Relaxed structures from a DFT study of these cases:
- atomic H on the ferromagnetic Ni(111) surface; 2.1 H atoms/nm²
- subsurface interstitial H under the ferromagnetic Ni(111) surface; 2.1 H atoms/nm²
- inward diffusion of H at the ferromagnetic Ni(111) surface; 2.1 H atoms/nm²
- outward diffusion of H at the ferromagnetic Ni(111) surface; 2.1 H atoms/nm²
- the transition state for diffusion of H into the ferromagnetic Ni(111) surface; 2.1 H atoms/nm²

They can include metastable forms, forms that only their symmetry keeps from distorting, and reference structures, such as a clean host or a free molecule. Many lattices were held, and may come from another functional. Learned potentials proposed many of the starting structures, and made any amorphous part.

A slab (1 H and 54 Ni atoms, net moment 31.5 μB), relaxed in rev-vdW-DF2 with the first 18 atoms held:
55
Lattice="7.4071 0 0 -3.7035 6.4147 0 0 0 23.6" pbc="T T F"
Ni 0 1.425 5.5
Ni 2.469 1.425 5.5
Ni 4.938 1.425 5.5
Ni -1.234 3.564 5.5
Ni 1.234 3.564 5.5
Ni 3.703 3.564 5.5
Ni -2.469 5.702 5.5
Ni 0 5.702 5.5
Ni 2.469 5.702 5.5
Ni 1.234 0.713 7.516
Ni 3.704 0.713 7.516
Ni 6.172 0.713 7.516
Ni 0 2.851 7.516
Ni 2.469 2.851 7.516
Ni 4.938 2.851 7.516
Ni -1.234 4.989 7.516
Ni 1.234 4.989 7.516
Ni 3.704 4.989 7.516
Ni 2.47 0 9.533
Ni 4.938 0 9.533
Ni 7.406 0 9.533
Ni -1.235 2.139 9.532
Ni 1.234 2.139 9.533
Ni 3.704 2.138 9.532
Ni -2.469 4.276 9.532
Ni 0 4.277 9.533
Ni 2.469 4.276 9.533
Ni 0 1.426 11.552
Ni 2.468 1.425 11.552
Ni 4.937 1.426 11.554
Ni -1.235 3.564 11.554
Ni 1.234 3.563 11.556
Ni 3.703 3.564 11.554
Ni -2.469 5.702 11.552
Ni -0.002 5.702 11.556
Ni 2.469 5.702 11.556
Ni 1.234 0.713 13.57
Ni 3.705 0.712 13.575
Ni 6.169 0.712 13.575
Ni -0.001 2.853 13.576
Ni 2.469 2.853 13.575
Ni 4.937 2.851 13.571
Ni -1.234 4.987 13.576
Ni 1.234 4.989 13.568
Ni 3.701 4.987 13.575
Ni 0.009 0.006 15.565
Ni 2.458 0.006 15.565
Ni 4.937 0.005 15.598
Ni 1.234 2.126 15.566
Ni 3.706 2.14 15.566
Ni 6.169 2.14 15.566
Ni -0.005 4.274 15.598
Ni 2.472 4.273 15.598
Ni 4.937 4.272 15.566
H 1.233 4.988 16.524

A slab (1 H and 54 Ni atoms, net moment 31.3 μB), relaxed in rev-vdW-DF2 with the first 18 atoms held:
55
Lattice="7.4071 0 0 -3.7035 6.4147 0 0 0 23.6" pbc="T T F"
Ni 0 1.425 5.5
Ni 2.469 1.425 5.5
Ni 4.938 1.425 5.5
Ni -1.234 3.564 5.5
Ni 1.234 3.564 5.5
Ni 3.703 3.564 5.5
Ni -2.469 5.702 5.5
Ni 0 5.702 5.5
Ni 2.469 5.702 5.5
Ni 1.234 0.713 7.516
Ni 3.704 0.713 7.516
Ni 6.172 0.713 7.516
Ni 0 2.851 7.516
Ni 2.469 2.851 7.516
Ni 4.938 2.851 7.516
Ni -1.234 4.989 7.516
Ni 1.234 4.989 7.516
Ni 3.704 4.989 7.516
Ni 0 0 9.534
Ni 2.468 0 9.531
Ni 4.939 0 9.531
Ni -1.234 2.137 9.531
Ni 1.234 2.137 9.531
Ni 3.704 2.138 9.532
Ni -2.469 4.277 9.531
Ni 0 4.276 9.525
Ni 2.47 4.277 9.531
Ni 2.467 1.424 11.546
Ni 4.941 1.424 11.546
Ni -1.229 3.566 11.538
Ni 1.23 3.566 11.538
Ni 3.704 3.566 11.546
Ni 0 5.695 11.538
Ni 0 1.426 11.554
Ni -2.468 5.701 11.554
Ni 2.469 5.701 11.554
Ni 1.231 0.71 13.575
Ni 3.704 0.66 13.551
Ni 6.178 0.71 13.576
Ni 0.001 2.851 13.573
Ni 2.424 2.877 13.551
Ni 4.984 2.877 13.551
Ni -1.234 4.989 13.573
Ni 1.235 4.989 13.573
Ni 3.704 4.994 13.576
H 3.704 2.138 14.245
Ni 0.001 -0.001 15.572
Ni -1.229 2.135 15.581
Ni 1.231 2.135 15.581
Ni -2.468 4.281 15.581
Ni 0.001 4.276 15.563
Ni 2.47 4.281 15.581
Ni -1.238 6.411 15.581
Ni 1.24 6.411 15.581
Ni 3.704 2.138 15.803

A slab (1 H and 54 Ni atoms, net moment 31.6 μB), relaxed in rev-vdW-DF2 with the first 18 atoms held:
55
Lattice="7.4071 0 0 -3.7035 6.4147 0 0 0 23.6" pbc="T T F"
Ni 0 1.425 5.5
Ni 2.469 1.425 5.5
Ni 4.938 1.425 5.5
Ni -1.234 3.564 5.5
Ni 1.234 3.564 5.5
Ni 3.703 3.564 5.5
Ni -2.469 5.702 5.5
Ni 0 5.702 5.5
Ni 2.469 5.702 5.5
Ni 1.234 0.713 7.516
Ni 3.704 0.713 7.516
Ni 6.172 0.713 7.516
Ni 0 2.851 7.516
Ni 2.469 2.851 7.516
Ni 4.938 2.851 7.516
Ni -1.234 4.989 7.516
Ni 1.234 4.989 7.516
Ni 3.704 4.989 7.516
Ni -0.001 0.002 9.532
Ni 2.469 0 9.524
Ni 4.94 0.002 9.532
Ni -1.234 2.139 9.53
Ni 1.233 2.139 9.532
Ni 3.706 2.139 9.532
Ni -2.468 4.275 9.532
Ni 0 4.275 9.532
Ni 2.469 4.277 9.538
Ni 2.47 1.455 11.542
Ni -2.494 5.688 11.542
Ni 0.026 5.688 11.542
Ni -0.008 1.431 11.557
Ni 4.947 1.431 11.556
Ni -1.234 3.554 11.557
Ni 1.234 3.564 11.564
Ni 3.705 3.564 11.564
Ni 2.469 5.703 11.564
H -1.235 6.413 12.561
Ni 1.212 0.727 13.611
Ni 3.728 0.727 13.61
Ni 6.173 0.712 13.585
Ni 0.002 2.852 13.585
Ni 2.47 2.86 13.595
Ni 4.937 2.852 13.585
Ni -1.233 4.963 13.611
Ni 1.243 4.985 13.595
Ni 3.696 4.985 13.595
Ni 2.471 0.001 15.608
Ni -1.233 2.139 15.581
Ni 1.236 2.143 15.595
Ni 3.704 2.142 15.594
Ni 0.004 4.276 15.595
Ni 2.47 4.277 15.598
Ni 4.936 4.275 15.595
Ni 1.238 6.413 15.595
Ni 3.702 6.413 15.595

A slab (1 H and 54 Ni atoms, net moment 31.4 μB), relaxed in rev-vdW-DF2 with the first 18 atoms held:
55
Lattice="7.4071 0 0 -3.7035 6.4147 0 0 0 23.6" pbc="T T F"
Ni 0 1.425 5.5
Ni 2.469 1.425 5.5
Ni 4.938 1.425 5.5
Ni -1.234 3.564 5.5
Ni 1.234 3.564 5.5
Ni 3.703 3.564 5.5
Ni -2.469 5.702 5.5
Ni 0 5.702 5.5
Ni 2.469 5.702 5.5
Ni 1.234 0.713 7.516
Ni 3.704 0.713 7.516
Ni 6.172 0.713 7.516
Ni 0 2.851 7.516
Ni 2.469 2.851 7.516
Ni 4.938 2.851 7.516
Ni -1.234 4.989 7.516
Ni 1.234 4.989 7.516
Ni 3.704 4.989 7.516
Ni 0 0 9.539
Ni 2.464 0.006 9.539
Ni 4.943 0.006 9.539
Ni 1.237 2.132 9.539
Ni 3.703 2.139 9.546
Ni 6.17 2.132 9.539
Ni 0 4.277 9.466
Ni 2.476 4.278 9.539
Ni 4.93 4.278 9.539
H 0 4.277 11.064
Ni 0 1.419 11.571
Ni 2.47 1.427 11.578
Ni 4.937 1.427 11.578
Ni -1.303 3.525 11.605
Ni 1.302 3.526 11.605
Ni 3.703 3.563 11.578
Ni -2.476 5.706 11.571
Ni 2.475 5.706 11.571
Ni 0 5.781 11.605
Ni 1.234 0.714 13.598
Ni 3.703 0.722 13.621
Ni 6.171 0.714 13.598
Ni -0.001 2.849 13.613
Ni 2.476 2.848 13.621
Ni 4.93 2.848 13.621
Ni -1.238 4.992 13.612
Ni 1.237 4.992 13.612
Ni 3.703 4.99 13.598
Ni -0.001 0.001 15.596
Ni 2.467 0.002 15.606
Ni 4.938 0.002 15.606
Ni 1.233 2.138 15.606
Ni 3.703 2.139 15.623
Ni 6.172 2.138 15.606
Ni -0.001 4.277 15.605
Ni 2.469 4.278 15.606
Ni 4.936 4.278 15.606

A slab (1 H and 54 Ni atoms, net moment 31.4 μB), relaxed in rev-vdW-DF2 with the first 18 atoms held:
55
Lattice="7.4071 0 0 -3.7035 6.4147 0 0 0 23.6" pbc="T T F"
Ni 0 1.425 5.5
Ni 2.469 1.425 5.5
Ni 4.938 1.425 5.5
Ni -1.234 3.564 5.5
Ni 1.234 3.564 5.5
Ni 3.703 3.564 5.5
Ni -2.469 5.702 5.5
Ni 0 5.702 5.5
Ni 2.469 5.702 5.5
Ni 1.234 0.713 7.516
Ni 3.704 0.713 7.516
Ni 6.172 0.713 7.516
Ni 0 2.851 7.516
Ni 2.469 2.851 7.516
Ni 4.938 2.851 7.516
Ni -1.234 4.989 7.516
Ni 1.234 4.989 7.516
Ni 3.704 4.989 7.516
Ni 0 0.001 9.541
Ni -1.231 2.141 9.527
Ni 1.23 2.141 9.527
Ni 3.703 2.143 9.531
Ni -2.469 4.277 9.541
Ni 0 4.272 9.527
Ni 2.469 4.277 9.541
Ni -1.238 6.414 9.531
Ni 1.237 6.414 9.531
Ni 2.406 1.462 11.541
Ni 5 1.463 11.541
Ni -0.001 5.631 11.541
Ni -0.001 1.427 11.566
Ni -1.236 3.565 11.566
Ni 1.234 3.565 11.565
Ni 3.703 3.572 11.571
Ni -2.476 5.7 11.571
Ni 2.474 5.7 11.571
H 3.703 0.714 12.111
Ni 1.228 0.712 13.606
Ni 6.176 0.712 13.606
Ni -0.002 2.854 13.59
Ni 2.467 2.86 13.606
Ni 4.936 2.86 13.606
Ni -1.241 4.988 13.606
Ni 1.238 4.988 13.606
Ni 3.702 4.991 13.6
Ni 3.702 0.715 13.716
Ni 7.404 0.001 15.605
Ni 1.231 2.141 15.596
Ni 6.17 2.141 15.596
Ni 3.701 2.154 15.635
Ni -0.003 4.279 15.596
Ni 2.468 4.28 15.605
Ni 4.933 4.28 15.605
Ni -1.249 6.411 15.635
Ni 1.243 6.411 15.635

A slab (1 H and 54 Ni atoms, net moment 31.5 μB), relaxed in rev-vdW-DF2 with the first 18 atoms held:
55
Lattice="7.4071 0 0 -3.7035 6.4147 0 0 0 23.6" pbc="T T F"
Ni 0 1.425 5.5
Ni 2.469 1.425 5.5
Ni 4.938 1.425 5.5
Ni -1.234 3.564 5.5
Ni 1.234 3.564 5.5
Ni 3.703 3.564 5.5
Ni -2.469 5.702 5.5
Ni 0 5.702 5.5
Ni 2.469 5.702 5.5
Ni 1.234 0.713 7.516
Ni 3.704 0.713 7.516
Ni 6.172 0.713 7.516
Ni 0 2.851 7.516
Ni 2.469 2.851 7.516
Ni 4.938 2.851 7.516
Ni -1.234 4.989 7.516
Ni 1.234 4.989 7.516
Ni 3.704 4.989 7.516
Ni 0 0 9.531
Ni 2.469 0 9.53
Ni 4.938 0 9.53
Ni -1.235 2.139 9.531
Ni 1.235 2.139 9.531
Ni 3.704 2.138 9.532
Ni -2.469 4.276 9.532
Ni 0 4.276 9.53
Ni 2.469 4.276 9.532
Ni 0 1.425 11.545
Ni 2.467 1.425 11.547
Ni 4.94 1.425 11.547
Ni -1.234 3.562 11.547
Ni 1.234 3.562 11.547
Ni -2.47 5.703 11.547
Ni 0 5.702 11.541
Ni 2.47 5.703 11.547
Ni 3.704 3.563 11.551
Ni 1.23 0.715 13.564
Ni 3.703 0.734 13.553
Ni 6.177 0.715 13.564
Ni 0 2.845 13.564
Ni 2.468 2.85 13.57
Ni 4.939 2.85 13.57
Ni -1.254 4.978 13.553
Ni 1.253 4.978 13.553
Ni 3.704 4.989 13.57
H 0 5.7 14.702
Ni 2.432 0.02 15.608
Ni 4.975 0.02 15.608
Ni 1.236 2.138 15.561
Ni 3.704 2.148 15.572
Ni 6.172 2.138 15.561
Ni 0 4.232 15.608
Ni 2.478 4.27 15.572
Ni 4.929 4.27 15.572
Ni -3.703 6.413 15.561

A slab (1 H and 54 Ni atoms, net moment 31.5 μB), relaxed in rev-vdW-DF2 with the first 18 atoms held:
55
Lattice="7.4071 0 0 -3.7035 6.4147 0 0 0 23.6" pbc="T T F"
Ni 0 1.425 5.5
Ni 2.469 1.425 5.5
Ni 4.938 1.425 5.5
Ni -1.234 3.564 5.5
Ni 1.234 3.564 5.5
Ni 3.703 3.564 5.5
Ni -2.469 5.702 5.5
Ni 0 5.702 5.5
Ni 2.469 5.702 5.5
Ni 1.234 0.713 7.516
Ni 3.704 0.713 7.516
Ni 6.172 0.713 7.516
Ni 0 2.851 7.516
Ni 2.469 2.851 7.516
Ni 4.938 2.851 7.516
Ni -1.234 4.989 7.516
Ni 1.234 4.989 7.516
Ni 3.704 4.989 7.516
Ni 2.469 0 9.53
Ni 4.938 0 9.53
Ni -1.235 2.139 9.531
Ni 1.235 2.139 9.531
Ni 3.704 2.138 9.531
Ni -2.469 4.277 9.531
Ni 0 4.277 9.53
Ni 2.468 4.277 9.531
Ni -3.704 6.414 9.532
Ni 0 1.426 11.543
Ni 2.468 1.425 11.547
Ni 4.939 1.425 11.547
Ni -1.234 3.563 11.547
Ni 1.234 3.563 11.547
Ni 3.704 3.564 11.544
Ni -2.469 5.703 11.547
Ni 0 5.702 11.546
Ni 2.469 5.703 11.547
Ni 1.237 0.712 13.566
Ni 3.703 0.712 13.561
Ni 6.17 0.712 13.566
Ni 0 2.854 13.566
Ni 2.468 2.851 13.561
Ni 4.939 2.851 13.561
Ni -1.234 4.99 13.561
Ni 1.234 4.99 13.561
Ni 3.703 4.99 13.561
Ni 0 0.001 15.553
Ni 2.459 0.006 15.579
Ni 4.948 0.006 15.579
Ni -1.234 2.138 15.553
Ni 1.234 2.138 15.553
Ni 3.703 2.149 15.552
Ni 0 4.265 15.579
Ni 2.478 4.271 15.552
Ni 4.929 4.271 15.552
H 0 5.702 16.495

A slab (1 H and 54 Ni atoms, net moment 31.4 μB), relaxed in rev-vdW-DF2 with the first 18 atoms held:
55
Lattice="7.4071 0 0 -3.7035 6.4147 0 0 0 23.6" pbc="T T F"
Ni 0 1.425 5.5
Ni 2.469 1.425 5.5
Ni 4.938 1.425 5.5
Ni -1.234 3.564 5.5
Ni 1.234 3.564 5.5
Ni 3.703 3.564 5.5
Ni -2.469 5.702 5.5
Ni 0 5.702 5.5
Ni 2.469 5.702 5.5
Ni 1.234 0.713 7.516
Ni 3.704 0.713 7.516
Ni 6.172 0.713 7.516
Ni 0 2.851 7.516
Ni 2.469 2.851 7.516
Ni 4.938 2.851 7.516
Ni -1.234 4.989 7.516
Ni 1.234 4.989 7.516
Ni 3.704 4.989 7.516
Ni 2.469 0.001 9.538
Ni 4.939 0 9.533
Ni 7.406 0 9.534
Ni 1.235 2.138 9.538
Ni 3.703 2.138 9.537
Ni 6.173 2.129 9.52
Ni 0.008 4.281 9.52
Ni 2.469 4.277 9.533
Ni 4.93 4.281 9.52
Ni -1.234 3.564 11.458
Ni 0.002 1.419 11.554
Ni 2.469 1.426 11.565
Ni 4.936 1.419 11.554
Ni 1.241 3.565 11.554
Ni 3.697 3.565 11.554
Ni -2.474 5.707 11.554
Ni 0.005 5.707 11.554
Ni 2.469 5.702 11.555
H -1.235 3.563 13.051
Ni 1.236 0.714 13.589
Ni 3.701 0.714 13.59
Ni 6.172 0.706 13.579
Ni 0.062 2.815 13.62
Ni 2.469 2.848 13.59
Ni 4.875 2.814 13.62
Ni 1.241 4.993 13.579
Ni 3.697 4.992 13.579
Ni -1.235 5.061 13.62
Ni 0 0 15.578
Ni 2.469 0.008 15.612
Ni 4.938 0 15.578
Ni 1.242 2.134 15.612
Ni 3.696 2.134 15.612
Ni 6.172 2.133 15.599
Ni 0.004 4.279 15.599
Ni 2.469 4.276 15.578
Ni 4.933 4.279 15.599

A slab (1 H and 54 Ni atoms, net moment 31.4 μB), relaxed in rev-vdW-DF2 with the first 18 atoms held:
55
Lattice="7.4071 0 0 -3.7035 6.4147 0 0 0 23.6" pbc="T T F"
Ni 0 1.425 5.5
Ni 2.469 1.425 5.5
Ni 4.938 1.425 5.5
Ni -1.234 3.564 5.5
Ni 1.234 3.564 5.5
Ni 3.703 3.564 5.5
Ni -2.469 5.702 5.5
Ni 0 5.702 5.5
Ni 2.469 5.702 5.5
Ni 1.234 0.713 7.516
Ni 3.704 0.713 7.516
Ni 6.172 0.713 7.516
Ni 0 2.851 7.516
Ni 2.469 2.851 7.516
Ni 4.938 2.851 7.516
Ni -1.234 4.989 7.516
Ni 1.234 4.989 7.516
Ni 3.704 4.989 7.516
Ni 0 0 9.531
Ni 2.469 0 9.532
Ni 4.937 0 9.531
Ni -1.235 2.138 9.53
Ni 1.235 2.138 9.532
Ni 3.703 2.138 9.531
Ni -2.469 4.277 9.53
Ni 0 4.277 9.53
Ni 2.469 4.276 9.531
Ni -0.001 1.424 11.546
Ni 4.939 1.424 11.546
Ni -1.235 3.564 11.54
Ni 1.235 3.565 11.546
Ni 3.703 3.565 11.546
Ni -2.471 5.702 11.546
Ni 0.002 5.702 11.546
Ni 2.469 5.702 11.545
Ni 2.469 1.426 11.551
Ni 1.234 0.713 13.57
Ni 3.704 0.712 13.57
Ni 6.172 0.707 13.563
Ni 0.02 2.84 13.551
Ni 4.918 2.839 13.551
Ni 2.469 2.852 13.57
Ni -1.234 5.013 13.551
Ni 1.239 4.992 13.563
Ni 3.699 4.992 13.563
H -1.235 3.564 14.697
Ni 0.001 0 15.562
Ni 2.469 0.01 15.571
Ni 4.937 0.001 15.562
Ni 1.243 2.133 15.571
Ni 3.694 2.133 15.571
Ni 6.172 2.094 15.604
Ni 0.038 4.299 15.604
Ni 2.469 4.275 15.562
Ni 4.899 4.299 15.604
